Relaxed point defects in CdGaON (Pca21)

Each is one defect in a periodic cell, named by the atoms that it adds and removes. Nearby atoms may have rearranged, and its site needn't be the most stable one. Unless it was free, the lattice is the bulk crystal's, which may come from another functional.

Li in place of one Cd atom (Cd39Ga40LiN40O40, charge -1), relaxed in r2SCAN:
160
Lattice="0 13.8405 0 5.8029 6.9203 -10.6944 -11.6058 6.9203 -5.3472" pbc="T T T"
N -2.285 16.672 -14.061
N -5.191 17.951 -14.066
N -2.292 23.578 -14.063
N -5.195 24.864 -14.058
O -5.535 14.909 -13.855
O -5.534 21.811 -13.75
O -2.625 12.795 -13.744
O -2.621 19.726 -13.744
Cd -0.421 12.837 -13.371
Cd -6.187 12.886 -13.437
Cd -3.367 14.859 -13.44
Cd -6.219 19.748 -13.372
Cd -0.411 19.758 -13.36
Cd -3.324 21.774 -13.362
Ga -6.319 16.553 -13.348
Ga -0.525 16.58 -13.313
Ga -3.429 18.034 -13.316
Ga -6.331 23.503 -13.31
Ga -0.525 23.495 -13.311
Ga -3.429 24.951 -13.312
N -0.607 9.735 -11.389
N -3.508 11.027 -11.387
N 2.311 11.005 -11.387
N -6.409 16.651 -11.408
N -0.595 16.664 -11.389
N -3.51 17.953 -11.391
N 2.312 17.974 -11.383
N -6.416 23.576 -11.385
O -6.072 12.797 -11.111
O -0.265 12.791 -11.083
O -3.174 14.897 -11.117
O 2.64 14.89 -11.076
O -6.089 19.713 -11.079
O -0.282 19.718 -11.077
O -3.181 21.814 -11.074
O 2.609 21.8 -11.072
Cd -8.278 12.837 -10.713
Cd 3.33 12.82 -10.693
Cd -2.487 12.851 -10.716
Cd -5.383 14.844 -10.71
Cd 0.423 14.847 -10.698
Ga -2.372 16.575 -10.654
Cd -8.303 19.769 -10.674
Cd -2.491 19.76 -10.686
Cd 3.403 19.779 -10.693
Cd -5.397 21.764 -10.687
Cd 0.419 21.769 -10.68
Ga 3.487 9.624 -10.649
Ga -2.373 9.659 -10.635
Ga -5.281 11.114 -10.647
Ga 0.543 11.1 -10.643
Ga -8.175 16.579 -10.649
Ga 3.434 16.588 -10.639
Ga -5.282 18.024 -10.648
Ga 0.541 18.041 -10.64
Ga -8.186 23.488 -10.629
N -8.11 9.717 -8.707
N -2.297 9.739 -8.712
N 3.504 9.741 -8.718
N -5.207 11.026 -8.719
N 0.604 11.025 -8.719
N -8.1 16.665 -8.722
N -2.301 16.657 -8.728
N 3.508 16.661 -8.717
N -5.202 17.952 -8.72
N 0.608 17.951 -8.718
O 3.179 5.872 -8.401
O -5.524 7.966 -8.401
O 0.272 7.971 -8.394
O -8.43 12.796 -8.425
O -2.635 12.796 -8.424
O 3.172 12.795 -8.411
O -5.529 14.89 -8.417
O 0.271 14.894 -8.415
O -8.444 19.738 -8.394
O -2.624 19.715 -8.4
Cd -3.316 7.927 -8.01
Cd 2.497 7.925 -8.029
Ga -6.342 9.649 -7.962
Ga -0.529 9.659 -7.959
Ga -9.234 11.108 -7.966
Ga -3.437 11.112 -7.967
Ga 2.375 11.106 -7.969
Cd -6.224 12.839 -8.014
Cd -0.421 12.837 -8.035
Cd -9.117 14.849 -8.018
Cd -3.317 14.847 -8.017
Cd 2.489 14.848 -8.029
Ga -6.333 16.576 -7.97
Ga -0.533 16.583 -7.975
Ga -9.233 18.039 -7.963
Ga -3.434 18.028 -7.967
Ga 2.376 18.032 -7.963
Cd -6.237 19.756 -8.007
Cd -0.41 19.757 -8.006
Cd -9.185 21.789 -7.915
N -0.615 16.667 -6.057
N -6.424 9.728 -6.038
N -0.608 9.74 -6.036
N -9.305 11.039 -6.047
N -3.513 11.029 -6.043
N 2.292 11.033 -6.043
N -6.41 16.652 -6.046
N -3.516 17.946 -6.043
N 2.29 17.943 -6.04
N -9.308 17.955 -6.042
O -0.281 12.791 -5.763
O 2.624 14.892 -5.757
O -0.277 5.875 -5.723
O -9.105 8 -5.661
O -3.182 7.969 -5.726
O 2.623 7.972 -5.735
O -6.084 12.793 -5.731
O -8.984 14.898 -5.734
O -3.176 14.887 -5.736
O -6.11 19.712 -5.722
Cd 0.409 14.848 -5.368
Ga 0.523 4.182 -5.281
Cd -2.489 5.913 -5.336
Cd -5.4 7.919 -5.339
Cd 0.415 7.929 -5.335
Ga -8.21 9.638 -5.29
Ga -2.377 9.658 -5.288
Ga -11.085 11.033 -5.303
Ga -5.284 11.103 -5.291
Ga 0.524 11.12 -5.285
Cd -8.306 12.841 -5.336
Cd -2.478 12.834 -5.323
Cd -11.204 14.844 -5.345
Cd -5.388 14.845 -5.338
Ga -8.18 16.587 -5.292
Ga -2.372 16.575 -5.285
Ga -5.285 18.032 -5.29
Ga -11.08 18.07 -5.29
Cd -8.361 19.815 -5.349
Li -11.147 7.874 -5.233
N -5.192 4.105 -3.367
N 0.602 4.093 -3.362
N -2.293 9.739 -3.366
N -5.186 11.031 -3.367
N 0.6 11.05 -3.362
N -2.285 16.653 -3.365
O -2.623 5.871 -3.056
O -5.519 7.972 -3.054
O -5.519 14.89 -3.058
O 0.264 14.889 -3.133
O 0.272 7.973 -3.05
O -2.596 12.795 -3.049
Cd -0.407 5.903 -2.652
Cd -3.307 7.925 -2.664
Cd -3.301 14.844 -2.654
Ga -0.517 2.705 -2.566
Ga -3.421 4.178 -2.612
Ga -0.523 9.67 -2.615
Ga -3.418 11.119 -2.611
Cd -0.373 12.875 -2.568
N -0.554 2.705 -0.663
N -0.6 9.754 -0.692
O -0.262 5.852 -0.375
O -0.194 12.882 -0.313

Ge in place of one O atom (Cd16Ga16GeN16O15, charge -2), loosely relaxed in r2SCAN:
64
Lattice="-5.8029 -6.9203 5.3472 5.8029 -6.9203 5.3472 -5.8029 6.9203 5.3472" pbc="T T T"
Cd -0.657 -1.377 2.917
N 2.282 -2.812 4.64
O -3.065 -5.848 4.748
N -0.58 -4.121 4.655
N -3.513 -2.84 4.681
N -3.513 4.168 4.682
O 2.641 -5.85 4.993
O -3.19 1.105 4.952
Cd -5.321 -5.977 5.14
O -0.387 -1.132 5.246
Cd 0.455 -5.892 5.44
Ga -2.358 -4.211 5.402
Ga 3.454 -4.158 5.405
Ga -5.288 -2.75 5.424
Cd -2.609 -0.965 5.368
Cd -5.393 1.012 5.351
Ga -2.395 2.791 5.429
Ga -5.293 4.215 5.392
Ga 0.549 -2.776 5.454
N -2.26 -4.097 7.326
N 0.627 -2.848 7.35
N -5.2 -2.693 7.337
N -5.18 4.001 7.302
O 2.958 -8.003 7.632
Ge -5.579 -6.156 7.601
O -2.683 -1.036 7.628
O -5.521 1.006 7.625
O -2.458 -8.048 7.669
O 0.351 -5.844 7.703
Cd -0.452 -0.987 7.807
Cd -0.279 -7.913 8.039
Cd 2.654 -5.873 8.017
Ga 2.316 -9.71 8.112
Ga -3.434 -9.641 8.071
Cd -3.179 -5.96 8.143
Ga -0.506 -4.171 8.108
Ga -6.368 -4.036 8.102
Ga -3.431 -2.736 8.084
Cd -6.27 -0.972 8.118
Cd -3.326 1.001 8.071
Ga -6.309 2.659 8.084
N -0.614 -10.991 9.943
N -0.603 -4.11 10.012
N -6.46 -3.949 10.037
N -3.491 -2.777 10.009
O -0.303 -1.139 10.047
O -0.248 -7.966 10.306
Cd -5.412 -5.926 10.439
O -6.067 -0.989 10.378
O -3.092 -5.865 10.5
Cd -2.462 -7.954 10.689
Ga -2.354 -4.132 10.778
Ga -5.256 -2.688 10.776
Cd -2.38 -0.973 10.763
Cd -8.318 -0.931 10.768
N -2.329 -10.886 12.656
N -8.141 -4.128 12.685
N -2.26 -4.046 12.693
N -5.206 -2.852 12.673
O -5.56 -5.84 12.857
O -2.635 -7.941 12.968
Cd -3.358 -5.895 13.181
Ga -6.367 -4.186 13.377
Ga -3.457 -9.59 13.463

Ge in place of one O atom (Cd16Ga16GeN16O15, atomic moments summing to 1.4 μB), loosely relaxed in r2SCAN:
64
Lattice="-5.8029 -6.9203 5.3472 5.8029 -6.9203 5.3472 -5.8029 6.9203 5.3472" pbc="T T T"
Cd -0.71 -1.387 2.896
N -0.577 -4.097 4.649
N 2.289 -2.798 4.643
N -3.514 -2.849 4.674
N -3.504 4.154 4.674
O -3.068 -5.866 4.807
O -3.18 1.076 4.944
Cd -5.3 -5.958 4.959
O 2.626 -5.855 5.003
O -0.354 -1.071 5.12
Cd -5.387 1.019 5.328
Cd 0.422 -5.903 5.414
Ga -2.348 -4.204 5.404
Ga 3.424 -4.164 5.409
Ga -5.281 -2.757 5.423
Ga 0.55 -2.745 5.438
Cd -2.607 -0.985 5.392
Ga -2.414 2.756 5.427
Ga -5.279 4.218 5.399
N -2.255 -4.093 7.323
N -5.206 -2.78 7.344
N 0.599 -2.795 7.338
N -5.179 4.069 7.317
Ge -5.535 -6.112 7.548
O 2.984 -7.995 7.636
O -2.703 -1.047 7.643
O -5.511 1.035 7.605
O -2.449 -8.045 7.662
O 0.319 -5.841 7.679
Cd -0.494 -0.995 7.887
Cd 2.573 -5.878 8.013
Ga 2.315 -9.714 8.104
Ga -3.417 -9.632 8.079
Cd -0.275 -7.912 8.061
Cd -3.126 -5.972 8.104
Ga -0.505 -4.16 8.097
Ga -6.479 -3.97 8.136
Ga -3.429 -2.764 8.092
Cd -6.216 -0.961 8.062
Cd -3.327 1.005 8.083
Ga -6.3 2.678 8.081
N -0.625 -11.007 9.975
N -0.593 -4.09 10.006
N -6.44 -4.038 10.044
N -3.495 -2.804 10.007
O -0.298 -1.088 10.161
O -0.236 -7.973 10.337
O -6.05 -1.026 10.324
O -3.116 -5.867 10.438
Cd -5.377 -5.912 10.609
Cd -2.449 -7.949 10.696
Cd -2.447 -0.985 10.733
Ga -2.347 -4.145 10.768
Ga -5.25 -2.704 10.769
Cd -8.272 -0.967 10.755
N -2.381 -10.905 12.663
N -8.14 -4.13 12.682
N -2.253 -4.047 12.681
N -5.215 -2.853 12.669
O -2.602 -7.946 12.975
O -5.528 -5.856 12.989
Cd -3.277 -5.904 13.221
Ga -6.377 -4.173 13.391
Ga -3.48 -9.564 13.456

Ge in place of one O atom (Cd16Ga16GeN16O15, charge +2), loosely relaxed in r2SCAN:
64
Lattice="-5.8029 -6.9203 5.3472 5.8029 -6.9203 5.3472 -5.8029 6.9203 5.3472" pbc="T T T"
Cd -0.174 -0.774 2.094
Ge -1.231 0.539 4.082
N -0.607 -4.012 4.602
N -3.531 -2.872 4.578
N 2.262 -2.758 4.632
N -3.452 4.099 4.607
O -3.089 -5.893 4.947
O 2.566 -5.844 5.021
O -2.911 0.954 4.957
Cd 0.308 -5.922 5.221
Ga -5.286 -2.74 5.348
O -0.42 -0.783 5.296
Cd -5.311 1.01 5.31
Ga -5.229 4.165 5.332
Cd -5.307 -5.844 5.402
Ga -2.354 -4.191 5.376
Ga 3.391 -4.141 5.376
Ga 0.507 -2.662 5.393
Ga -2.361 2.805 5.449
Cd -2.696 -1.237 5.663
N -2.322 -4.134 7.294
N -5.164 -2.768 7.286
N 0.601 -2.811 7.299
N -5.159 4.129 7.259
O 3.235 -8.007 7.501
O 0.235 -5.884 7.51
O -2.584 -7.952 7.645
O -5.483 1.109 7.595
Cd 2.39 -5.98 7.663
Cd -3.598 -5.94 7.85
O -2.643 -1.041 7.83
Ga 2.418 -9.653 7.998
Cd -0.398 -7.929 7.983
Ga -0.543 -4.209 8.01
Ga -6.355 -4.021 8.01
Cd -0.377 -0.984 8.022
Cd -6.204 -0.933 7.951
Ga -6.313 2.814 8.03
Ga -3.422 -9.613 8.064
Ga -3.419 -2.8 8.109
Cd -3.303 1.061 8.089
N -0.524 -4.128 9.929
N -0.64 -11.015 10.017
N -6.375 -4.341 9.96
N -3.5 -2.899 9.994
O -3.042 -5.869 10.105
O -6.073 -1.138 10.22
O -0.187 -7.942 10.271
O -0.262 -1.052 10.305
Cd -2.406 -7.91 10.594
Cd -2.511 -1.019 10.554
Ga -2.277 -4.21 10.692
Ga -5.239 -2.766 10.734
Cd -8.264 -1.015 10.74
Cd -4.919 -5.79 11.102
N -2.27 -4.135 12.608
N -5.188 -2.845 12.636
N -2.298 -11.028 12.653
N -8.069 -4.084 12.683
O -2.602 -7.987 12.884
O -5.436 -5.844 13.191
Ga -3.432 -9.636 13.381
Cd -3.146 -5.942 13.452
Ga -6.313 -4.167 13.465

Ge in place of one O atom (Cd16Ga16GeN16O15, charge +4), loosely relaxed in r2SCAN:
64
Lattice="-5.8029 -6.9203 5.3472 5.8029 -6.9203 5.3472 -5.8029 6.9203 5.3472" pbc="T T T"
Cd -0.334 -0.865 2.629
N -0.615 -4.148 4.616
N -3.532 -2.899 4.66
N 2.307 -2.887 4.685
O -3.177 -5.94 4.931
O -0.256 -1.046 4.889
O -3.108 0.969 4.86
O 2.595 -5.961 5.057
Cd -5.365 -5.992 5.208
Cd -5.285 1.074 5.178
Cd 0.349 -6.008 5.26
Ga 0.504 -2.763 5.342
Cd -2.474 -1.087 5.284
Ga -2.378 -4.253 5.379
Ga 3.416 -4.268 5.415
Ga -5.283 -2.86 5.394
Ga -2.4 2.602 5.42
Ga -5.239 4.188 5.379
N -2.369 -4.202 7.304
N 0.511 -2.835 7.265
N -5.156 4.2 7.303
N -5.34 -2.982 7.414
Cd -5.626 -0.76 7.462
O -5.303 1.264 7.509
O 0.236 -5.926 7.564
O -2.814 -1.115 7.578
O 3.263 -8.058 7.657
O -8.183 -1.303 7.739
O -2.564 -8.007 7.799
Cd 2.437 -6.053 7.926
Ge -6.244 -4.652 7.946
Ga -0.585 -4.245 8.024
Ga 2.203 -2.873 8.012
Cd -0.544 -1.036 7.988
Ga -6.302 2.8 8.047
Ga -3.409 -9.712 8.111
Ga 2.42 -9.736 8.088
Cd -0.34 -7.974 8.117
Cd -3.301 -5.988 8.106
Ga -3.452 -2.842 8.101
Cd -3.153 1.002 8.134
Ga -7.099 -2.402 8.896
N -6.444 -4.083 9.838
N -0.574 -4.088 9.942
N -0.628 -11.108 9.997
N -3.461 -2.898 10.001
N -9.184 -2.834 9.952
O -6.166 -1.251 10.104
O -0.252 -1.082 10.247
O -3.169 -5.936 10.35
O -0.205 -8.002 10.471
Cd -2.455 -7.999 10.68
Cd -2.446 -1.095 10.73
Cd -5.349 -5.972 10.801
Ga -2.313 -4.25 10.762
Ga -5.159 -2.807 10.796
Cd -8.402 -0.974 10.959
N -2.226 -11.115 12.721
N -2.266 -4.19 12.668
N -8.041 -4.121 12.65
N -5.168 -2.849 12.679
O -5.467 -5.932 13.011
Cd -3.187 -6.061 13.362
Ga -6.285 -4.234 13.421

Ge in place of one O atom (Cd16Ga16GeN16O15, charge -1, atomic moments summing to 0.7 μB), loosely relaxed in r2SCAN:
64
Lattice="-5.8029 -6.9203 5.3472 5.8029 -6.9203 5.3472 -5.8029 6.9203 5.3472" pbc="T T T"
Cd -0.68 -1.379 2.966
N 2.274 -2.804 4.635
N -0.579 -4.118 4.654
N -3.514 -2.845 4.666
N -3.502 4.156 4.68
O -3.089 -5.857 4.794
O -3.19 1.085 4.94
O 2.643 -5.858 4.99
Cd -5.322 -5.919 5.128
O -0.392 -1.126 5.265
Cd -5.394 1.022 5.337
Cd 0.447 -5.907 5.418
Ga -2.356 -4.208 5.402
Ga 3.431 -4.157 5.392
Ga -5.286 -2.733 5.405
Cd -2.618 -0.978 5.392
Ga -2.396 2.76 5.411
Ga -5.282 4.223 5.403
Ga 0.545 -2.772 5.464
N -2.257 -4.099 7.323
N -5.197 -2.698 7.321
N -5.188 4.045 7.312
N 0.614 -2.829 7.362
O 2.978 -8.01 7.615
O -5.503 1.031 7.613
O -2.456 -8.047 7.651
Ge -5.575 -6.139 7.671
O 0.339 -5.846 7.683
O -2.681 -1.042 7.651
Cd -0.46 -0.988 7.864
Cd -0.276 -7.919 8.027
Cd 2.624 -5.886 8.007
Ga 2.317 -9.715 8.094
Ga -3.431 -9.635 8.067
Cd -3.142 -5.972 8.129
Ga -0.505 -4.171 8.104
Ga -6.425 -3.97 8.059
Ga -3.428 -2.75 8.081
Cd -6.244 -0.944 8.086
Cd -3.313 1.005 8.067
Ga -6.305 2.674 8.081
N -0.626 -10.981 9.948
N -0.598 -4.087 10.011
N -6.441 -4.015 9.992
N -3.489 -2.801 10
O -0.272 -1.072 10.145
O -0.247 -7.956 10.296
O -6.059 -1.022 10.345
Cd -5.396 -5.951 10.529
O -3.099 -5.873 10.475
Cd -2.457 -7.958 10.693
Cd -2.411 -0.991 10.738
Ga -2.349 -4.147 10.776
Ga -5.249 -2.713 10.752
Cd -8.294 -0.95 10.751
N -2.364 -10.893 12.644
N -8.135 -4.123 12.668
N -2.259 -4.061 12.689
N -5.21 -2.862 12.651
O -5.551 -5.846 12.903
O -2.621 -7.944 12.975
Cd -3.339 -5.902 13.211
Ga -6.369 -4.183 13.378
Ga -3.468 -9.581 13.462

Ge in place of one O atom (Cd16Ga16GeN16O15, charge +3, atomic moments summing to 0.6 μB), loosely relaxed in r2SCAN:
64
Lattice="-5.8029 -6.9203 5.3472 5.8029 -6.9203 5.3472 -5.8029 6.9203 5.3472" pbc="T T T"
Cd -0.27 -0.827 2.1
Ge -1.069 0.614 4.05
N -0.613 -4.011 4.601
N -3.541 -2.886 4.584
N 2.258 -2.76 4.627
N -3.456 4.078 4.599
O -2.794 0.931 4.809
O -3.089 -5.913 4.999
O 2.551 -5.85 5.019
Cd -5.314 -5.878 5.219
Cd 0.299 -5.924 5.238
O -0.396 -0.721 5.261
Cd -5.335 0.998 5.29
Ga -5.222 4.155 5.342
Ga -2.359 -4.188 5.38
Ga 3.365 -4.152 5.381
Ga -5.29 -2.751 5.354
Ga 0.503 -2.654 5.38
Ga -2.368 2.778 5.437
Cd -2.671 -1.217 5.599
N -2.324 -4.12 7.292
N -5.176 -2.792 7.29
N 0.571 -2.786 7.288
N -5.162 4.129 7.26
O 3.198 -8.01 7.521
O 0.212 -5.886 7.518
O -2.581 -7.986 7.625
O -5.49 1.114 7.568
Cd 2.37 -5.986 7.71
O -2.665 -1.046 7.784
Cd -3.439 -5.968 7.859
Cd -6.184 -0.915 7.943
Ga 2.403 -9.669 8.01
Cd -0.389 -7.944 7.981
Ga -0.543 -4.202 8.008
Ga -6.444 -3.91 8.038
Cd -0.426 -0.994 8.041
Ga -6.315 2.811 8.03
Ga -3.429 -9.633 8.062
Ga -3.428 -2.794 8.104
Cd -3.324 1.041 8.095
N -0.52 -4.124 9.926
N -0.664 -11.014 10.027
N -6.364 -4.379 9.954
N -3.492 -2.902 9.989
O -3.037 -5.877 10.122
O -6.058 -1.157 10.21
O -0.184 -7.953 10.268
O -0.278 -1.055 10.357
Cd -2.401 -7.927 10.609
Cd -2.552 -1.014 10.573
Ga -2.27 -4.209 10.693
Ga -5.219 -2.771 10.741
Cd -8.244 -1.05 10.722
Cd -4.858 -5.79 11.207
N -2.274 -4.138 12.611
N -5.199 -2.873 12.636
N -2.342 -11.029 12.655
N -8.088 -4.115 12.669
O -2.594 -7.994 12.899
O -5.429 -5.858 13.276
Ga -3.468 -9.626 13.375
Cd -3.088 -5.953 13.489
Ga -6.34 -4.172 13.469

Ge in place of one O atom (Cd40Ga40GeN40O39, charge +1, atomic moments summing to 2 μB), relaxed in r2SCAN:
160
Lattice="0 13.8405 0 5.8029 6.9203 -10.6944 -11.6058 6.9203 -5.3472" pbc="T T T"
N -2.277 16.674 -14.075
N -5.198 18.028 -14.068
N -2.289 23.564 -14.067
N -5.178 24.802 -14.091
Ge -5.48 14.709 -13.87
O -2.523 12.725 -13.755
O -2.613 19.695 -13.758
O -5.49 21.799 -13.785
Cd -0.317 12.817 -13.355
Cd -6.242 19.832 -13.351
Cd -0.404 19.766 -13.362
Cd -3.279 21.748 -13.371
Cd -2.949 14.787 -13.252
Ga -0.497 16.61 -13.313
Ga -3.426 18.027 -13.303
Ga -6.323 23.429 -13.328
Ga -0.527 23.492 -13.315
Ga -3.419 24.931 -13.313
Cd -6.445 12.465 -13.169
Ga -6.463 16.87 -13.247
N -0.614 9.741 -11.394
N -3.519 11.023 -11.391
N 2.283 11.035 -11.397
N -6.44 16.723 -11.355
N -0.612 16.666 -11.395
N -3.512 17.943 -11.386
N 2.296 17.955 -11.389
N -6.406 23.579 -11.408
O 2.629 7.981 -11.061
O -0.279 12.806 -11.076
O 2.612 14.894 -11.071
O -6.071 19.733 -11.083
O -0.273 19.719 -11.078
O -3.178 21.805 -11.088
O -6.139 12.767 -10.962
O -3.146 14.88 -11.007
Ga 3.422 9.669 -10.654
Cd -2.477 12.8 -10.652
Cd 3.305 12.845 -10.701
Cd -5.395 14.849 -10.744
Cd 0.405 14.858 -10.679
Cd -8.283 19.753 -10.702
Cd -2.48 19.758 -10.689
Cd 3.337 19.768 -10.694
Cd -5.377 21.779 -10.667
Cd 0.41 21.773 -10.688
Ga -8.171 23.512 -10.651
Ga -2.378 9.647 -10.641
Ga -5.267 11.085 -10.604
Ga 0.516 11.114 -10.644
Cd -8.377 12.854 -10.63
Ga -8.218 16.585 -10.618
Ga -2.365 16.596 -10.612
Ga 3.427 16.577 -10.646
Ga 0.528 18.035 -10.64
Ga -5.26 18.063 -10.607
N -2.304 9.728 -8.722
N -8.079 9.772 -8.735
N 3.449 9.806 -8.73
N -5.188 11.018 -8.698
N 0.563 11.048 -8.722
N -8.106 16.652 -8.711
N -2.308 16.663 -8.701
N 3.508 16.656 -8.716
N 0.571 17.929 -8.721
N -5.195 17.958 -8.701
O -5.547 14.9 -8.467
O 3.069 5.856 -8.422
O -5.536 7.972 -8.399
O 0.285 7.98 -8.408
O -8.443 12.801 -8.371
O -2.644 12.792 -8.386
O 3.16 12.814 -8.406
O 0.261 14.888 -8.394
O -8.415 19.691 -8.432
O -2.624 19.719 -8.41
Cd -9.032 21.754 -8.129
Cd -3.319 7.923 -8.006
Cd 2.499 7.945 -8.027
Ga -6.326 9.661 -7.952
Ga -0.542 9.653 -7.971
Ga -9.235 11.107 -7.959
Ga -3.427 11.096 -7.955
Ga 2.305 11.159 -7.962
Cd -6.217 12.845 -8.043
Cd -0.446 12.851 -7.993
Cd -3.348 14.85 -8.042
Cd -9.124 14.854 -7.995
Cd 2.461 14.856 -8.011
Ga -6.333 16.576 -7.976
Ga -0.551 16.567 -7.954
Ga -9.235 18.025 -7.965
Ga -3.428 18.04 -7.953
Ga 2.317 17.993 -7.97
Cd -6.213 19.761 -7.989
Cd -0.408 19.768 -8.025
N -0.619 9.739 -6.052
N -6.409 16.654 -6.054
N 2.285 17.946 -6.05
N -6.405 9.741 -6.035
N -9.317 11.015 -6.039
N -3.509 11.025 -6.04
N 2.276 11.038 -6.049
N -0.611 16.646 -6.032
N -9.305 17.944 -6.047
N -3.505 17.955 -6.039
Cd -11.138 7.882 -5.786
O -8.903 7.959 -5.847
O -6.078 12.797 -5.752
O -3.195 14.9 -5.756
O -0.276 5.874 -5.743
O -3.18 7.972 -5.725
O 2.615 7.984 -5.748
O -0.288 12.803 -5.7
O -8.97 14.882 -5.723
O 2.628 14.894 -5.719
O -6.069 19.714 -5.717
Cd 0.396 7.93 -5.352
Cd -2.521 12.855 -5.367
Cd -11.181 14.841 -5.374
Ga 0.515 4.189 -5.299
Cd -2.489 5.923 -5.341
Cd -5.389 7.93 -5.338
Ga -8.175 9.642 -5.309
Ga -2.38 9.658 -5.288
Ga -11.081 11.122 -5.305
Ga -5.275 11.117 -5.299
Ga 0.512 11.102 -5.297
Cd -8.283 12.827 -5.349
Cd -5.4 14.845 -5.344
Cd 0.416 14.849 -5.326
Ga -8.171 16.573 -5.294
Ga -2.387 16.572 -5.3
Ga -11.078 18.021 -5.322
Ga -5.274 18.021 -5.298
Cd -8.285 19.752 -5.341
N -5.18 4.076 -3.381
N 0.612 4.12 -3.381
N -2.296 9.743 -3.367
N -5.185 11.045 -3.377
N 0.615 10.998 -3.384
N -2.299 16.649 -3.379
O -2.633 5.876 -3.057
O 0.276 7.965 -3.07
O -2.651 12.809 -3.081
O -5.526 14.889 -3.06
O -5.537 7.981 -3.048
O 0.301 14.893 -2.987
Cd -0.451 12.799 -2.78
Ga -0.539 2.771 -2.654
Cd -0.42 5.925 -2.677
Cd -3.312 7.932 -2.663
Cd -3.326 14.853 -2.656
Ga -3.423 4.182 -2.624
Ga -0.529 9.645 -2.622
Ga -3.424 11.118 -2.616
N -0.621 2.852 -0.723
N -0.611 9.72 -0.702
O -0.293 12.74 -0.51
O -0.287 5.876 -0.395
